Relaxed structures: Ti3Mn8Ga

In Ti3Mn8Ga, one Ti atom in 9 (next to 12 Mn and 4 Ti) was replaced by Mg, Zr or Hf. All runs used one cell of 36 atoms, in which the atoms and the lattice relaxed.

Ti3Mn8Ga (P3m1), relaxed in r2SCAN:
{"group": "P3m1", "cell": {"a": 4.678, "c": 7.715}, "sites": [["Ga", "1c", "2/3", "1/3", 0.8766], ["Mn", "1b", "1/3", "2/3", 0.4337], ["Mn", "1b", "1/3", "2/3", 0.9405], ["Mn", "3d", 0.1604, 0.3209, 0.6907], ["Mn", "3d", 0.5076, 0.0152, 0.1897], ["Ti", "1a", 0, 0, 0.0002], ["Ti", "1a", 0, 0, 0.3771], ["Ti", "1c", "2/3", "1/3", 0.5108]]}

Ti3Mn8Ga (P3m1), relaxed in PBEsol:
{"group": "P3m1", "cell": {"a": 4.654, "c": 7.685}, "sites": [["Ga", "1c", "2/3", "1/3", 0.8766], ["Mn", "1b", "1/3", "2/3", 0.4337], ["Mn", "1b", "1/3", "2/3", 0.9404], ["Mn", "3d", 0.1608, 0.3217, 0.6905], ["Mn", "3d", 0.5073, 0.0146, 0.1899], ["Ti", "1a", 0, 0, 0.0002], ["Ti", "1a", 0, 0, 0.3765], ["Ti", "1c", "2/3", "1/3", 0.5117]]}

Ti3Mn8Ga (P3m1), relaxed in r2SCAN+rVV10+SOC:
{"group": "P3m1", "cell": {"a": 4.667, "c": 7.696}, "sites": [["Ga", "1c", "2/3", "1/3", 0.1234], ["Mn", "1b", "1/3", "2/3", 0.0596], ["Mn", "1b", "1/3", "2/3", 0.566], ["Mn", "3d", 0.1605, 0.321, 0.3092], ["Mn", "3d", 0.5075, 0.015, 0.8103], ["Ti", "1a", 0, 0, 0.6229], ["Ti", "1a", 0, 0, 0.9998], ["Ti", "1c", "2/3", "1/3", 0.4893]]}

Mg substituting for Ti (next to 12 Mn and 4 Ti) in Ti3Mn8Ga (P3m1), 1 in 9, relaxed in r2SCAN:
{"group": "P31m", "cell": {"a": 8.11, "c": 7.715}, "sites": [["Ga", "3c", 0, 0.6669, 0.8766], ["Mg", "1a", 0, 0, 0.3771], ["Mn", "3c", 0, 0.1596, 0.6948], ["Mn", "3c", 0, 0.3346, 0.9392], ["Mn", "3c", 0, 0.3371, 0.4336], ["Mn", "3c", 0, 0.5063, 0.1892], ["Mn", "6d", 0.1591, 0.8245, 0.1896], ["Mn", "6d", 0.1729, 0.5065, 0.6901], ["Ti", "1a", 0, 0, 0.0038], ["Ti", "2b", "1/3", "2/3", 0.3771], ["Ti", "2b", "1/3", "2/3", 0.9993], ["Ti", "3c", 0, 0.6718, 0.5096]]}

Mg substituting for Ti (next to 12 Mn and 4 Ti) in Ti3Mn8Ga (P3m1), 1 in 9, relaxed in PBEsol:
{"group": "P31m", "cell": {"a": 8.072, "c": 7.681}, "sites": [["Ga", "3c", 0, 0.6669, 0.8765], ["Mg", "1a", 0, 0, 0.3768], ["Mn", "3c", 0, 0.1603, 0.6941], ["Mn", "3c", 0, 0.3343, 0.9393], ["Mn", "3c", 0, 0.3371, 0.4338], ["Mn", "3c", 0, 0.506, 0.1895], ["Mn", "6d", 0.1593, 0.8245, 0.1895], ["Mn", "6d", 0.1726, 0.5062, 0.6902], ["Ti", "1a", 0, 0, 0.003], ["Ti", "2b", "1/3", "2/3", 0.3766], ["Ti", "2b", "1/3", "2/3", 0.9997], ["Ti", "3c", 0, 0.6707, 0.5103]]}

Mg substituting for Ti (next to 12 Mn and 4 Ti) in Ti3Mn8Ga (P3m1), 1 in 9, relaxed in r2SCAN+rVV10+SOC:
{"group": "P31m", "cell": {"a": 8.091, "c": 7.694}, "sites": [["Ga", "3c", 0, 0.667, 0.8766], ["Mg", "1a", 0, 0, 0.377], ["Mn", "3c", 0, 0.1597, 0.6946], ["Mn", "3c", 0, 0.3346, 0.9391], ["Mn", "3c", 0, 0.3369, 0.434], ["Mn", "3c", 0, 0.5066, 0.1891], ["Mn", "6d", 0.1594, 0.8248, 0.1896], ["Mn", "6d", 0.1728, 0.5064, 0.6902], ["Ti", "1a", 0, 0, 0.0038], ["Ti", "2b", "1/3", "2/3", 0.3771], ["Ti", "2b", "1/3", "2/3", 0.9993], ["Ti", "3c", 0, 0.6717, 0.5095]]}

Mg substituting for Ti (next to 12 Mn and 4 Ti) in Ti3Mn8Ga (P3m1), 1 in 9, relaxed in HSE06 (doubtful: the cells may differ in a second way, such as a distortion that only some of them made, so their differences needn't come from the stated change):
{"group": "P31m", "cell": {"a": 8.08, "c": 7.668}, "sites": [["Ga", "3c", 0, 0.6642, 0.8734], ["Mg", "1a", 0, 0, 0.3801], ["Mn", "3c", 0, 0.1588, 0.6947], ["Mn", "3c", 0, 0.335, 0.955], ["Mn", "3c", 0, 0.337, 0.422], ["Mn", "3c", 0, 0.4899, 0.192], ["Mn", "6d", 0.142, 0.816, 0.1884], ["Mn", "6d", 0.171, 0.5037, 0.6896], ["Ti", "1a", 0, 0, 0.9959], ["Ti", "2b", "1/3", "2/3", 0.3807], ["Ti", "2b", "1/3", "2/3", 0.9974], ["Ti", "3c", 0, 0.6708, 0.51]]}

Zr substituting for Ti (next to 12 Mn and 4 Ti) in Ti3Mn8Ga (P3m1), 1 in 9, relaxed in r2SCAN:
{"group": "P31m", "cell": {"a": 8.133, "c": 7.749}, "sites": [["Ga", "3c", 0, 0.6662, 0.8765], ["Mn", "3c", 0, 0.1617, 0.6956], ["Mn", "3c", 0, 0.3347, 0.9417], ["Mn", "3c", 0, 0.3396, 0.433], ["Mn", "3c", 0, 0.5138, 0.1884], ["Mn", "6d", 0.165, 0.8251, 0.1878], ["Mn", "6d", 0.173, 0.5058, 0.6903], ["Ti", "1a", 0, 0, 0.9984], ["Ti", "2b", "1/3", "2/3", 0.3784], ["Ti", "2b", "1/3", "2/3", 0.9981], ["Ti", "3c", 0, 0.6645, 0.5132], ["Zr", "1a", 0, 0, 0.3761]]}

Zr substituting for Ti (next to 12 Mn and 4 Ti) in Ti3Mn8Ga (P3m1), 1 in 9, relaxed in PBEsol:
{"group": "P31m", "cell": {"a": 8.09, "c": 7.717}, "sites": [["Ga", "3c", 0, 0.6658, 0.8766], ["Mn", "3c", 0, 0.1621, 0.695], ["Mn", "3c", 0, 0.3341, 0.9409], ["Mn", "3c", 0, 0.3392, 0.4334], ["Mn", "3c", 0, 0.5099, 0.189], ["Mn", "6d", 0.163, 0.8245, 0.1877], ["Mn", "6d", 0.1727, 0.5055, 0.6903], ["Ti", "1a", 0, 0, 0.998], ["Ti", "2b", "1/3", "2/3", 0.3771], ["Ti", "2b", "1/3", "2/3", 0.9989], ["Ti", "3c", 0, 0.6642, 0.5139], ["Zr", "1a", 0, 0, 0.3763]]}

Zr substituting for Ti (next to 12 Mn and 4 Ti) in Ti3Mn8Ga (P3m1), 1 in 9, relaxed in r2SCAN+rVV10+SOC:
{"group": "P31m", "cell": {"a": 8.114, "c": 7.728}, "sites": [["Ga", "3c", 0, 0.6662, 0.8764], ["Mn", "3c", 0, 0.1618, 0.6955], ["Mn", "3c", 0, 0.3348, 0.9416], ["Mn", "3c", 0, 0.3395, 0.4333], ["Mn", "3c", 0, 0.5134, 0.1883], ["Mn", "6d", 0.1649, 0.8251, 0.1878], ["Mn", "6d", 0.1729, 0.5058, 0.6904], ["Ti", "1a", 0, 0, 0.9984], ["Ti", "2b", "1/3", "2/3", 0.3784], ["Ti", "2b", "1/3", "2/3", 0.9981], ["Ti", "3c", 0, 0.6645, 0.513], ["Zr", "1a", 0, 0, 0.3761]]}

Zr substituting for Ti (next to 12 Mn and 4 Ti) in Ti3Mn8Ga (P3m1), 1 in 9, relaxed in HSE06 (doubtful: the cells may differ in a second way, such as a distortion that only some of them made, so their differences needn't come from the stated change):
{"group": "P31m", "cell": {"a": 8.117, "c": 7.679}, "sites": [["Ga", "3c", 0, 0.6679, 0.8744], ["Mn", "3c", 0, 0.1608, 0.6933], ["Mn", "3c", 0, 0.3359, 0.9552], ["Mn", "3c", 0, 0.338, 0.4216], ["Mn", "3c", 0, 0.531, 0.1886], ["Mn", "6d", 0.1717, 0.5061, 0.6894], ["Mn", "6d", 0.1732, 0.8266, 0.1895], ["Ti", "1a", 0, 0, 0.995], ["Ti", "2b", "1/3", "2/3", 0.3839], ["Ti", "2b", "1/3", "2/3", 0.9939], ["Ti", "3c", 0, 0.6656, 0.5147], ["Zr", "1a", 0, 0, 0.3741]]}

Hf substituting for Ti (next to 12 Mn and 4 Ti) in Ti3Mn8Ga (P3m1), 1 in 9, relaxed in r2SCAN:
{"group": "P31m", "cell": {"a": 8.126, "c": 7.745}, "sites": [["Ga", "3c", 0, 0.6662, 0.8767], ["Hf", "1a", 0, 0, 0.3765], ["Mn", "3c", 0, 0.1614, 0.6943], ["Mn", "3c", 0, 0.3343, 0.9409], ["Mn", "3c", 0, 0.338, 0.4334], ["Mn", "3c", 0, 0.5113, 0.1889], ["Mn", "6d", 0.1631, 0.825, 0.188], ["Mn", "6d", 0.1731, 0.5061, 0.6906], ["Ti", "1a", 0, 0, 0.9986], ["Ti", "2b", "1/3", "2/3", 0.3779], ["Ti", "2b", "1/3", "2/3", 0.999], ["Ti", "3c", 0, 0.6644, 0.5128]]}

Hf substituting for Ti (next to 12 Mn and 4 Ti) in Ti3Mn8Ga (P3m1), 1 in 9, relaxed in PBEsol:
{"group": "P31m", "cell": {"a": 8.086, "c": 7.712}, "sites": [["Ga", "3c", 0, 0.666, 0.8767], ["Hf", "1a", 0, 0, 0.3765], ["Mn", "3c", 0, 0.1619, 0.6939], ["Mn", "3c", 0, 0.334, 0.9405], ["Mn", "3c", 0, 0.3378, 0.4335], ["Mn", "3c", 0, 0.5088, 0.1893], ["Mn", "6d", 0.1618, 0.8245, 0.188], ["Mn", "6d", 0.1728, 0.5057, 0.6906], ["Ti", "1a", 0, 0, 0.9981], ["Ti", "2b", "1/3", "2/3", 0.377], ["Ti", "2b", "1/3", "2/3", 0.9994], ["Ti", "3c", 0, 0.6641, 0.5136]]}

Hf substituting for Ti (next to 12 Mn and 4 Ti) in Ti3Mn8Ga (P3m1), 1 in 9, relaxed in r2SCAN+rVV10+SOC:
{"group": "P31m", "cell": {"a": 8.107, "c": 7.723}, "sites": [["Ga", "3c", 0, 0.6663, 0.8766], ["Hf", "1a", 0, 0, 0.3765], ["Mn", "3c", 0, 0.1614, 0.6942], ["Mn", "3c", 0, 0.3344, 0.9407], ["Mn", "3c", 0, 0.3378, 0.4337], ["Mn", "3c", 0, 0.5111, 0.1887], ["Mn", "6d", 0.1631, 0.825, 0.1881], ["Mn", "6d", 0.173, 0.506, 0.6907], ["Ti", "1a", 0, 0, 0.9986], ["Ti", "2b", "1/3", "2/3", 0.3779], ["Ti", "2b", "1/3", "2/3", 0.999], ["Ti", "3c", 0, 0.6644, 0.5125]]}

Hf substituting for Ti (next to 12 Mn and 4 Ti) in Ti3Mn8Ga (P3m1), 1 in 9, relaxed in HSE06 (doubtful: the cells may differ in a second way, such as a distortion that only some of them made, so their differences needn't come from the stated change):
{"group": "P31m", "cell": {"a": 8.112, "c": 7.677}, "sites": [["Ga", "3c", 0, 0.6681, 0.8745], ["Hf", "1a", 0, 0, 0.3745], ["Mn", "3c", 0, 0.1608, 0.6928], ["Mn", "3c", 0, 0.3359, 0.9546], ["Mn", "3c", 0, 0.3372, 0.4219], ["Mn", "3c", 0, 0.531, 0.1885], ["Mn", "6d", 0.1718, 0.5062, 0.6895], ["Mn", "6d", 0.1727, 0.8271, 0.1899], ["Ti", "1a", 0, 0, 0.9951], ["Ti", "2b", "1/3", "2/3", 0.3836], ["Ti", "2b", "1/3", "2/3", 0.994], ["Ti", "3c", 0, 0.6658, 0.5144]]}
